Relaxed point defects in TaGe (P213)

Each is one defect in a periodic cell, named by the atoms that it adds and removes. Nearby atoms may have rearranged, and its site needn't be the most stable one. Unless it was free, the lattice is the bulk crystal's, which may come from another functional.

As in place of one Ta atom (AsGe32Ta31), relaxed in r2SCAN:
64
Lattice="10.2172 0 0 0 10.2172 0 0 0 10.2172" pbc="T T T"
As 0.491 0.412 0.086
Ge 3.196 9.676 0.447
Ge 3.039 4.607 0.523
Ge 8.145 4.65 0.523
Ge 7.995 9.588 0.518
Ta 5.706 0.604 0.583
Ta 0.572 5.708 0.606
Ta 5.667 5.69 0.587
Ta 4.514 3.106 2.021
Ta 9.635 3.199 2.028
Ta 4.567 8.214 2.024
Ta 9.696 8.244 1.981
Ge 1.967 2.04 2.095
Ge 7.194 2.083 2.076
Ge 2.082 7.195 2.071
Ge 7.199 7.172 2.074
Ge 4.627 0.502 3.056
Ge 9.793 0.521 3.084
Ta 2.009 4.551 3.146
Ta 7.132 4.558 3.143
Ge 4.631 5.594 3.067
Ge 9.751 5.637 3.079
Ta 1.992 9.669 3.146
Ta 7.122 9.685 3.102
Ta 3.151 7.118 4.545
Ta 3.14 2.014 4.56
Ta 8.249 1.999 4.553
Ge 0.511 3.061 4.645
Ge 5.624 3.062 4.633
Ta 8.247 7.113 4.555
Ge 0.528 8.167 4.628
Ge 5.632 8.178 4.625
Ge 3.065 4.632 5.616
Ge 8.18 4.62 5.634
Ge 3.075 9.735 5.589
Ge 8.173 9.722 5.564
Ta 0.6 0.576 5.688
Ta 5.688 0.575 5.68
Ta 0.581 5.68 5.692
Ta 5.685 5.683 5.683
Ta 4.539 3.133 7.115
Ta 9.678 3.102 7.134
Ta 4.554 8.248 7.113
Ta 9.651 8.223 7.069
Ge 2.076 2.074 7.185
Ge 7.155 2.082 7.18
Ge 2.093 7.163 7.157
Ge 7.174 7.167 7.181
Ge 9.565 0.503 7.97
Ge 4.62 0.529 8.168
Ta 1.994 4.534 8.242
Ge 4.622 5.608 8.175
Ge 9.723 5.584 8.166
Ta 1.993 9.655 8.192
Ta 7.079 9.65 8.232
Ta 7.099 4.536 8.264
Ge 0.529 7.998 9.57
Ta 3.062 1.904 9.723
Ta 8.209 1.996 9.664
Ge 5.555 3.063 9.748
Ta 3.112 7.086 9.67
Ta 8.247 7.099 9.65
Ge 5.588 8.154 9.728
Ge 0.43 3.156 9.782

As in place of one Ge atom (AsGe31Ta32), relaxed in r2SCAN:
64
Lattice="10.2172 0 0 0 10.2172 0 0 0 10.2172" pbc="T T T"
Ge 3.062 4.639 0.488
Ge 8.164 4.607 0.501
Ge 3.056 9.699 0.479
Ge 8.161 9.718 0.492
Ta 0.574 0.574 0.574
Ta 5.676 0.561 0.568
Ta 0.568 5.676 0.561
Ta 5.679 5.671 0.57
Ta 4.532 3.113 1.977
Ta 9.674 3.11 1.988
Ta 4.547 8.223 1.991
Ta 9.653 8.227 1.985
As 2.064 2.064 2.064
Ge 7.169 2.06 2.06
Ge 2.06 7.169 2.06
Ge 7.171 7.163 2.062
Ge 4.612 5.596 3.05
Ge 9.724 5.603 3.047
Ge 4.639 0.488 3.062
Ge 9.699 0.479 3.056
Ta 1.977 4.532 3.113
Ta 7.099 4.539 3.125
Ta 7.101 9.646 3.118
Ta 1.988 9.674 3.11
Ta 3.113 1.977 4.532
Ta 8.223 1.991 4.547
Ta 3.125 7.099 4.539
Ta 8.233 7.097 4.544
Ge 5.596 3.05 4.612
Ge 0.488 3.062 4.639
Ge 0.501 8.164 4.607
Ge 5.607 8.158 4.616
Ge 3.05 4.612 5.596
Ge 8.158 4.616 5.607
Ge 3.047 9.724 5.603
Ge 8.152 9.722 5.608
Ta 0.561 0.568 5.676
Ta 5.671 0.57 5.679
Ta 0.57 5.679 5.671
Ta 5.674 5.674 5.674
Ta 4.539 3.125 7.099
Ta 9.646 3.118 7.101
Ta 4.544 8.233 7.097
Ta 9.653 8.231 7.092
Ge 2.06 2.06 7.169
Ge 7.163 2.062 7.171
Ge 2.062 7.171 7.163
Ge 7.168 7.168 7.168
Ge 4.607 0.501 8.164
Ge 9.718 0.492 8.161
Ta 1.991 4.547 8.223
Ta 7.097 4.544 8.233
Ge 4.616 5.607 8.158
Ge 9.722 5.608 8.152
Ta 1.985 9.653 8.227
Ta 7.092 9.653 8.231
Ta 3.118 7.101 9.646
Ta 3.11 1.988 9.674
Ta 8.227 1.985 9.653
Ge 5.603 3.047 9.724
Ge 0.479 3.056 9.699
Ta 8.231 7.092 9.653
Ge 0.492 8.161 9.718
Ge 5.608 8.152 9.722

One interstitial He atom (Ge32HeTa32), relaxed in r2SCAN with the lattice free:
65
Lattice="10.2386 0 -0.031 -0.0001 10.2549 0.0024 -0.031 0.0025 10.2242" pbc="T T T"
Ta 5.711 0.544 0.532
Ge 3.084 4.605 0.471
Ge 8.196 4.606 0.469
Ta 5.708 5.667 0.544
Ge 3.078 9.738 0.456
Ge 8.184 9.734 0.463
Ta 0.589 0.537 0.577
Ta 0.596 5.659 0.553
Ta 9.701 3.093 1.933
Ta 9.678 8.249 1.937
Ge 7.201 2.044 2.039
Ge 2.124 2.066 2.011
Ta 4.591 3.119 1.976
Ge 2.082 7.172 2.031
Ge 7.183 7.183 2.027
Ta 4.557 8.233 1.953
Ge 4.646 0.454 3
Ge 9.732 0.457 3.03
Ge 4.628 5.612 3.024
Ge 9.732 5.675 2.959
Ta 7.133 4.543 3.096
Ta 1.985 4.556 3.089
Ta 2.011 9.635 3.074
Ta 7.125 9.659 3.094
He 1.347 1.827 4.416
Ta 8.216 1.924 4.545
Ta 3.257 1.971 4.504
Ge 0.001 3.507 4.527
Ta 3.114 7.094 4.531
Ta 8.23 7.116 4.513
Ge 5.656 3.066 4.608
Ge 0.489 8.17 4.585
Ge 5.598 8.178 4.587
Ta 5.661 0.553 5.643
Ge 2.999 4.572 5.568
Ge 3.022 9.734 5.58
Ge 8.125 9.708 5.603
Ge 8.118 4.691 5.659
Ta 5.645 5.686 5.653
Ta 0.562 5.764 5.703
Ta 0.502 0.479 5.756
Ge 2.042 2.047 7.131
Ta 4.541 3.12 7.078
Ta 9.641 3.087 7.063
Ta 4.54 8.243 7.077
Ta 9.652 8.229 7.064
Ge 7.156 2.033 7.163
Ge 2.072 7.187 7.179
Ge 7.15 7.175 7.155
Ge 4.604 0.476 8.135
Ge 4.602 5.602 8.143
Ge 9.731 5.593 8.14
Ge 9.709 0.469 8.165
Ta 1.974 4.538 8.209
Ta 7.092 4.53 8.221
Ta 1.965 9.678 8.207
Ta 7.081 9.661 8.217
Ta 3.112 1.974 9.623
Ta 8.227 1.983 9.641
Ta 3.116 7.1 9.649
Ta 8.233 7.099 9.632
Ge 0.494 3.025 9.707
Ge 5.595 3.037 9.707
Ge 0.481 8.163 9.711
Ge 5.597 8.163 9.704

One interstitial Al atom (AlGe32Ta32), relaxed in r2SCAN with the lattice free:
65
Lattice="10.2686 -0.0212 -0.0212 -0.0213 10.2686 -0.0213 -0.0213 -0.0212 10.2686" pbc="T T T"
Ta 5.751 5.672 0.422
Ge 8.172 9.747 0.444
Ge 3.015 9.785 0.437
Ta 5.699 0.546 0.543
Ge 3.044 4.626 0.484
Ge 8.203 4.596 0.453
Ta 0.548 5.696 0.543
Ta 0.561 0.558 0.555
Ta 4.575 3.099 1.895
Ta 9.661 8.239 1.932
Ta 4.525 8.342 1.903
Ge 7.23 2.029 2.018
Ta 9.687 3.103 1.985
Ge 2.023 7.228 2.026
Ge 7.183 7.184 2.002
Ge 2.06 2.058 2.055
Ge 4.629 5.881 2.693
Ge 9.787 0.44 3.01
Ge 4.629 0.487 3.038
Ge 9.689 5.609 2.999
Ta 7.048 4.514 3.089
Ta 1.9 4.573 3.096
Ta 1.99 9.684 3.1
Ta 7.113 9.662 3.092
Al 4.267 4.264 4.261
Ta 8.345 1.906 4.52
Ta 3.094 7.046 4.511
Ta 8.21 7.087 4.521
Ta 3.101 1.898 4.57
Ge 5.884 2.696 4.624
Ge 0.49 3.041 4.624
Ge 0.458 8.2 4.593
Ge 5.583 8.156 4.567
Ge 8.158 4.57 5.578
Ge 3.005 9.687 5.606
Ge 8.172 9.709 5.581
Ta 5.675 0.424 5.745
Ta 0.548 0.546 5.693
Ta 0.427 5.748 5.669
Ta 5.742 5.739 5.737
Ge 2.698 4.627 5.879
Ta 4.516 3.092 7.043
Ta 9.664 3.095 7.108
Ta 4.526 8.207 7.084
Ta 9.676 8.226 7.085
Ge 2.031 2.021 7.225
Ge 7.187 2.005 7.178
Ge 2.007 7.181 7.181
Ge 7.196 7.193 7.19
Ge 9.749 0.447 8.167
Ge 4.599 0.456 8.197
Ta 7.089 4.524 8.204
Ge 4.572 5.58 8.153
Ge 9.712 5.584 8.166
Ta 1.937 9.659 8.236
Ta 7.09 9.674 8.223
Ta 1.908 4.523 8.34
Ta 8.241 1.935 9.656
Ta 3.106 1.988 9.681
Ge 5.612 3.002 9.684
Ta 3.097 7.111 9.659
Ta 8.228 7.088 9.671
Ge 0.45 8.17 9.744
Ge 5.586 8.169 9.706
Ge 0.443 3.013 9.782

One interstitial B atom (BGe32Ta32), relaxed in r2SCAN with the lattice free:
65
Lattice="10.229 0.0151 0.0151 0.0151 10.229 -0.0151 0.0151 -0.0151 10.229" pbc="T T T"
Ge 3.236 4.718 0.397
Ge 8.211 4.624 0.499
Ge 3.078 9.738 0.492
Ge 8.181 9.726 0.503
Ta 0.572 0.544 0.574
Ta 5.688 0.583 0.598
Ta 0.612 5.67 0.552
Ta 5.749 5.705 0.579
B 1.602 3.536 0.981
Ta 4.594 3.129 2.01
Ta 9.696 3.122 1.985
Ta 4.58 8.243 1.993
Ta 9.705 8.24 1.983
Ge 7.206 2.053 2.091
Ge 2.099 7.156 2.053
Ge 7.218 7.185 2.076
Ge 2.185 1.902 2.163
Ge 4.664 0.486 3.103
Ge 9.752 0.489 3.081
Ta 2.031 4.525 3.115
Ta 7.142 4.538 3.121
Ge 4.663 5.621 3.06
Ge 9.768 5.614 3.059
Ta 2.019 9.618 3.134
Ta 7.146 9.662 3.133
Ta 3.165 7.116 4.545
Ta 3.172 2.002 4.586
Ta 8.266 1.988 4.576
Ge 0.529 3.039 4.601
Ge 5.655 3.058 4.645
Ta 8.271 7.111 4.555
Ge 0.522 8.148 4.615
Ge 5.647 8.175 4.629
Ge 3.099 4.631 5.606
Ge 8.197 4.631 5.608
Ge 3.086 9.739 5.616
Ge 8.198 9.735 5.62
Ta 0.589 0.557 5.688
Ta 5.698 0.572 5.716
Ta 0.614 5.661 5.669
Ta 5.719 5.689 5.68
Ta 4.569 3.138 7.123
Ta 9.677 3.134 7.078
Ta 9.693 8.235 7.107
Ta 4.581 8.256 7.114
Ge 2.09 2.059 7.183
Ge 7.195 2.067 7.199
Ge 2.095 7.185 7.156
Ge 7.207 7.184 7.18
Ge 4.667 5.643 8.147
Ge 4.62 0.517 8.206
Ge 9.724 0.473 8.175
Ta 7.138 4.548 8.246
Ta 2.024 4.55 8.218
Ge 9.761 5.615 8.163
Ta 2.015 9.663 8.242
Ta 7.126 9.669 8.246
Ge 0.435 2.937 9.576
Ta 3.151 7.126 9.64
Ta 3.11 2.028 9.717
Ta 8.241 1.966 9.691
Ge 5.643 3.047 9.748
Ta 8.266 7.101 9.661
Ge 0.522 8.146 9.712
Ge 5.643 8.172 9.741

One interstitial C atom (CGe32Ta32), relaxed in r2SCAN with the lattice free:
65
Lattice="10.2427 -0.0086 0.0086 -0.0086 10.2427 -0.0086 0.0086 -0.0086 10.2427" pbc="T T T"
Ta 0.575 0.563 0.521
Ge 3.065 4.629 0.481
Ge 8.165 4.621 0.493
Ge 3.066 9.743 0.476
Ge 8.154 9.721 0.485
Ta 5.682 0.562 0.563
Ta 0.562 5.684 0.554
Ta 5.682 5.687 0.571
Ge 2.002 2.226 1.938
Ta 4.525 3.115 2.011
Ta 9.65 3.136 1.978
Ta 4.57 8.233 1.98
Ta 9.683 8.262 2
Ge 7.154 2.069 2.067
Ge 2.073 7.161 2.055
Ge 7.197 7.176 2.062
Ge 9.618 0.541 2.897
Ge 9.739 5.632 3.045
Ge 4.611 0.491 3.052
Ta 1.989 4.593 3.137
Ta 7.111 4.551 3.133
Ge 4.631 5.617 3.058
Ta 1.986 9.642 3.076
Ta 7.054 9.659 3.131
C 1.408 1.144 3.97
Ta 3.112 7.109 4.538
Ta 3.153 2.03 4.556
Ta 8.201 1.969 4.56
Ge 5.634 3.051 4.644
Ge 0.326 3.176 4.564
Ta 8.235 7.104 4.552
Ge 0.481 8.184 4.615
Ge 5.603 8.157 4.633
Ge 3.052 4.63 5.637
Ge 8.166 4.624 5.636
Ge 3.087 9.699 5.649
Ge 8.156 9.712 5.614
Ta 0.522 0.558 5.715
Ta 5.686 0.568 5.683
Ta 0.569 5.732 5.689
Ta 5.681 5.678 5.689
Ta 4.562 3.126 7.141
Ta 9.68 3.095 7.095
Ta 4.569 8.217 7.131
Ta 9.661 8.207 7.124
Ge 7.178 2.048 7.201
Ge 2.061 2.063 7.173
Ge 2.071 7.183 7.191
Ge 7.182 7.165 7.187
Ge 4.638 0.473 8.174
Ge 9.744 0.462 8.205
Ta 1.99 4.551 8.244
Ge 4.625 5.604 8.183
Ge 9.742 5.581 8.181
Ta 1.976 9.674 8.239
Ta 7.108 9.66 8.243
Ta 7.108 4.534 8.253
Ta 3.136 1.974 9.625
Ta 8.243 1.973 9.682
Ge 0.483 3.047 9.716
Ta 3.127 7.105 9.67
Ta 8.252 7.096 9.67
Ge 0.496 8.156 9.732
Ge 5.621 8.162 9.744
Ge 5.619 3.044 9.767

One interstitial F atom (FGe32Ta32), relaxed in r2SCAN with the lattice free:
65
Lattice="10.2495 0.0238 0.0238 0.0238 10.2495 -0.0238 0.0238 -0.0238 10.2495" pbc="T T T"
Ge 3.325 4.676 0.32
Ge 8.22 4.653 0.487
Ta 0.525 5.823 0.549
Ge 3.06 9.76 0.499
Ge 8.179 9.769 0.525
Ta 0.535 0.578 0.601
Ta 5.659 0.591 0.6
Ta 5.78 5.753 0.583
F 1.152 3.982 1.42
Ta 4.556 3.163 2.038
Ta 4.574 8.276 2.001
Ta 9.727 8.276 1.995
Ge 2.252 1.81 2.113
Ge 7.139 2.057 2.11
Ta 9.561 3.135 2.071
Ge 2.109 7.164 2.067
Ge 7.216 7.231 2.102
Ge 4.632 0.483 3.123
Ge 9.763 0.497 3.118
Ta 7.132 4.558 3.119
Ge 4.662 5.657 3.059
Ge 9.73 5.678 3.116
Ta 2.013 9.604 3.167
Ta 7.141 9.694 3.162
Ta 2.023 4.61 3.261
Ta 3.144 2.023 4.593
Ta 8.249 2.003 4.585
Ge 0.505 3.025 4.602
Ta 3.156 7.123 4.572
Ta 8.247 7.161 4.598
Ge 0.494 8.168 4.645
Ge 5.63 8.205 4.646
Ge 5.639 3.087 4.667
Ge 8.177 4.665 5.63
Ge 3.078 9.766 5.629
Ge 8.2 9.778 5.642
Ta 0.572 0.561 5.714
Ta 5.675 0.593 5.738
Ge 3.101 4.648 5.683
Ta 0.6 5.658 5.689
Ta 5.714 5.724 5.705
Ta 9.655 3.145 7.066
Ta 4.565 8.277 7.147
Ta 9.684 8.267 7.132
Ge 2.074 2.074 7.198
Ge 7.193 2.08 7.227
Ta 4.568 3.139 7.163
Ge 2.071 7.206 7.183
Ge 7.203 7.208 7.216
Ge 4.614 0.521 8.231
Ge 9.723 0.503 8.194
Ge 9.751 5.622 8.184
Ge 4.676 5.662 8.19
Ta 1.995 4.576 8.265
Ta 7.132 4.563 8.272
Ta 2.02 9.702 8.254
Ta 7.131 9.709 8.28
Ge 0.483 2.859 9.497
Ta 3.11 2.024 9.735
Ta 8.252 1.991 9.734
Ta 3.135 7.132 9.678
Ta 8.284 7.135 9.69
Ge 0.51 8.222 9.72
Ge 5.648 3.061 9.785
Ge 5.642 8.191 9.767

One interstitial N atom (Ge32NTa32), relaxed in r2SCAN with the lattice free:
65
Lattice="10.2484 -0.0027 -0.0026 -0.0027 10.2485 0.0026 -0.0026 0.0026 10.2485" pbc="T T T"
Ge 3.293 4.617 0.292
Ta 5.715 0.573 0.546
Ge 8.228 4.62 0.451
Ta 0.59 5.727 0.482
Ta 5.798 5.722 0.549
Ge 3.086 9.746 0.468
Ge 8.2 9.754 0.483
Ta 0.59 0.563 0.56
N 1.03 4.134 1.539
Ge 2.277 1.871 2.023
Ta 9.686 3.075 1.977
Ta 4.602 3.155 1.979
Ge 2.116 7.186 2.027
Ta 4.596 8.267 1.968
Ta 9.727 8.259 1.959
Ge 7.172 2.073 2.067
Ge 7.235 7.217 2.061
Ge 4.684 5.662 3.028
Ge 4.669 0.488 3.058
Ge 9.79 0.478 3.064
Ta 2.087 4.575 3.132
Ta 7.151 4.554 3.088
Ge 9.708 5.702 3.107
Ta 2.018 9.615 3.129
Ta 7.159 9.686 3.116
Ta 3.161 2.015 4.528
Ta 3.165 7.15 4.543
Ta 8.275 1.997 4.552
Ge 0.542 3.049 4.59
Ge 5.656 3.078 4.615
Ta 8.235 7.175 4.58
Ge 0.506 8.178 4.625
Ge 5.634 8.21 4.61
Ge 3.088 4.665 5.646
Ge 8.193 4.655 5.581
Ge 3.083 9.775 5.601
Ge 8.205 9.776 5.616
Ta 0.601 0.569 5.672
Ta 5.714 0.589 5.677
Ta 0.608 5.686 5.667
Ta 5.724 5.71 5.657
Ta 9.689 3.144 7.018
Ta 4.589 3.144 7.103
Ta 4.573 8.275 7.104
Ta 9.7 8.251 7.091
Ge 2.102 2.079 7.151
Ge 7.217 2.079 7.178
Ge 2.083 7.213 7.162
Ge 7.2 7.205 7.181
Ge 9.757 0.496 8.139
Ge 9.748 5.623 8.131
Ge 4.674 5.656 8.149
Ge 4.649 0.515 8.166
Ta 2.006 4.577 8.216
Ta 7.143 4.563 8.219
Ta 2.018 9.7 8.229
Ta 7.135 9.699 8.242
Ge 0.544 2.89 9.525
Ta 3.152 2.013 9.663
Ta 8.287 2.003 9.666
Ge 5.664 3.062 9.73
Ta 3.146 7.126 9.657
Ta 8.26 7.138 9.651
Ge 0.497 8.244 9.73
Ge 5.635 8.196 9.732

One interstitial O atom (Ge32OTa32), relaxed in r2SCAN with the lattice free:
65
Lattice="10.2455 -0.0044 -0.0046 -0.0045 10.2454 -0.0044 -0.0046 -0.0043 10.2455" pbc="T T T"
Ge 8.179 4.618 0.447
Ge 3.027 9.765 0.442
Ta 0.53 0.541 0.508
Ta 5.689 0.56 0.524
Ge 3.054 4.646 0.489
Ta 0.547 5.7 0.527
Ta 5.679 5.669 0.544
Ge 8.159 9.741 0.458
Ta 4.552 3.11 1.922
Ta 4.542 8.338 1.932
Ta 9.675 8.254 1.946
Ge 2.003 2.014 1.98
Ge 7.19 2.044 2.046
Ta 9.665 3.142 1.982
Ge 2.069 7.2 2.011
Ge 7.184 7.214 2.002
Ge 4.635 0.523 3.031
Ge 9.754 0.476 3.004
Ge 9.712 5.632 3.006
Ge 4.812 5.865 3.039
Ta 7.127 4.546 3.081
Ta 1.944 4.562 3.076
Ta 2.005 9.676 3.109
Ta 7.11 9.679 3.098
O 3.679 3.689 3.655
Ta 3.099 1.956 4.529
Ta 8.327 1.965 4.519
Ta 3.104 7.138 4.513
Ta 8.228 7.118 4.514
Ge 0.512 3.064 4.612
Ge 0.47 8.19 4.584
Ge 5.605 8.201 4.6
Ge 5.854 3.072 4.789
Ge 8.19 4.634 5.582
Ta 0.567 5.689 5.635
Ta 5.669 5.68 5.646
Ge 3.029 9.723 5.598
Ge 8.152 9.745 5.583
Ta 0.549 0.558 5.666
Ta 5.658 0.578 5.656
Ge 3.061 4.822 5.831
Ta 4.535 3.115 7.104
Ta 9.668 3.132 7.087
Ge 7.166 7.177 7.143
Ta 4.536 8.239 7.085
Ta 9.657 8.24 7.067
Ge 7.204 2.036 7.161
Ge 2.034 2.079 7.167
Ge 2.025 7.195 7.181
Ge 9.73 0.492 8.136
Ge 9.735 5.617 8.129
Ge 4.607 0.481 8.156
Ta 7.107 4.547 8.205
Ge 4.623 5.616 8.167
Ta 1.968 9.686 8.22
Ta 7.09 9.668 8.207
Ta 1.954 4.553 8.305
Ta 3.131 2.016 9.642
Ta 3.121 7.121 9.646
Ta 8.229 7.101 9.635
Ta 8.243 1.979 9.652
Ge 0.465 3.038 9.731
Ge 5.621 3.04 9.689
Ge 0.481 8.17 9.708
Ge 5.606 8.163 9.712

One interstitial P atom (Ge32PTa32), relaxed in r2SCAN with the lattice free:
65
Lattice="10.2707 0.0384 0.029 0.0388 10.2681 -0.0206 0.0292 -0.0203 10.2461" pbc="T T T"
Ta 0.599 0.576 0.546
Ge 3.117 4.7 0.491
Ge 8.217 4.708 0.458
Ta 0.615 5.695 0.53
Ta 5.745 5.752 0.547
Ge 3.12 9.81 0.48
Ge 8.249 9.812 0.489
Ta 5.71 0.618 0.592
Ta 9.684 3.202 1.885
Ge 2.124 2.109 2.009
Ta 4.591 3.203 1.997
Ge 2.113 7.234 2.011
Ta 4.607 8.332 1.988
Ta 9.742 8.284 1.972
Ge 7.215 2.12 2.071
Ge 7.243 7.25 2.05
Ge 9.703 0.471 3.011
Ge 4.701 5.72 3.013
Ge 4.625 0.573 3.093
Ta 2.021 4.583 3.142
Ta 7.178 4.602 3.111
Ge 9.815 5.651 3.057
Ta 2.037 9.734 3.102
Ta 7.16 9.753 3.119
Ge 0.432 2.628 4.169
Ta 3.171 7.23 4.493
Ta 8.31 7.178 4.53
Ta 8.23 1.988 4.581
Ta 3.104 2.109 4.623
Ge 5.682 3.111 4.635
Ge 0.526 8.238 4.558
Ge 5.684 8.251 4.614
Ge 3.456 4.833 5.448
Ge 8.299 4.656 5.587
Ta 0.629 5.829 5.649
Ge 3.125 9.791 5.589
Ge 8.24 9.773 5.619
Ta 0.581 0.52 5.716
Ta 5.728 0.615 5.708
Ta 5.893 5.79 5.684
P 1.541 3.615 5.96
Ta 9.7 3.127 7.105
Ta 4.646 3.174 7.129
Ta 4.653 8.302 7.094
Ta 9.802 8.298 7.099
Ge 7.234 2.082 7.216
Ge 2.176 7.197 7.165
Ge 7.306 7.254 7.205
Ge 2.315 1.807 7.281
Ge 4.711 0.5 8.226
Ge 9.822 0.511 8.214
Ta 2.086 4.563 8.249
Ta 7.205 4.584 8.217
Ge 4.731 5.673 8.154
Ge 9.838 5.655 8.175
Ta 2.072 9.627 8.267
Ta 7.219 9.725 8.251
Ta 3.228 2.038 9.709
Ta 8.322 2.014 9.694
Ge 0.562 3.045 9.685
Ta 3.23 7.16 9.659
Ta 8.349 7.169 9.678
Ge 0.561 8.169 9.723
Ge 5.714 8.227 9.742
Ge 5.72 3.097 9.768
